Relaxed structures from a DFT study of gaseous GaFI; name: fluoroiodogallium

They can include metastable forms and fragments. An ion may have rearranged or come apart. Learned potentials proposed many of the starting structures.

The neutral form of GaFI (1 F, 1 Ga and 1 I atoms, doublet), relaxed in ωB97X-D3(BJ):
3
pbc="F F F"
Ga -0.27 0.046 -0.707
F 1.049 -1.122 -0.801
I -0.779 1.075 1.508

The cation of GaFI (1 F, 1 Ga and 1 I atoms, charge +1, singlet), relaxed in ωB97X-D3(BJ):
3
pbc="F F F"
Ga 0.101 -0.128 -0.143
F 0.869 -1.135 -1.248
I -0.97 1.262 1.391

The anion of GaFI (1 F, 1 Ga and 1 I atoms, charge -1, singlet), relaxed in ωB97X-D3(BJ):
3
pbc="F F F"
Ga -0.369 0.04 -0.982
F 1.059 -1.082 -0.631
I -0.69 1.042 1.612
